Computed properties of WRh4Pt4 (I4/mmm)

The starting structure is a guess, made by putting other elements into another crystal's structure, and relaxing or resizing it with learned potentials.

Structure relaxed by r2SCAN in the program VASP. Relaxed separately: PBEsol (VASP) and the machine-learned potential MACE-MPA-0.

Computing times, on virtual CPUs of a shared Intel Xeon server
Method | k-points | One run
r2SCAN (VASP) | 8×8×8 | not given
r2SCAN (GPAW) | 8×8×8 | 3.2 min on 8 CPUs
PBEsol (VASP) | 8×8×8 | not given
MACE-MPA-0 | n/a | under 1 s on 1 CPU
One run is the wall time to compute the 9-atom cell from scratch, at fixed geometry with those k-points, plus any analysis of its bands, orbitals and charges, which differs between methods.

The density of states is a broadened average over interpolated bands, and can be 20% or more from the value at the Fermi level itself.

The crystal is tetragonal (I4/mmm). Its primitive cell in POSCAR format:
WRh4Pt4
1.0
-4.1016 4.1016 1.9531
4.1016 -4.1016 1.9531
4.1016 4.1016 -1.9531
Rh W Pt
4 1 4
Direct
0 0.3312 0.3312
0 0.6688 0.6688
0.3312 0 0.3312
0.6688 0 0.6688
0 0 0
0.3363 0.3363 0.6725
0.6637 0.6637 0.3275
0.3363 0.6637 0
0.6637 0.3363 0

Formation energy (eV/atom): r2SCAN gives −0.204, PBEsol gives −0.210, MACE-MPA-0 gives −0.180
Volume per atom (Å³): r2SCAN gives 14.60, PBEsol gives 14.32, MACE-MPA-0 gives 14.95
Bulk modulus (GPa): PBEsol gives 303, MACE-MPA-0 gives 264
Density of states at E_F (states/eV per atom): r2SCAN gives 0.92, PBEsol gives 0.94
Shear modulus (GPa): PBEsol gives 149, MACE-MPA-0 gives 118
Debye temperature from elasticity (K): PBEsol gives 396, MACE-MPA-0 gives 356
Highest phonon at Γ (cm⁻¹): PBEsol gives 214, MACE-MPA-0 gives 195

It has no band gap in r2SCAN, and the states at the Fermi level are mainly Rh d and Pt d.

At 0 K, PBEsol finds no imaginary vibration at the zone centre.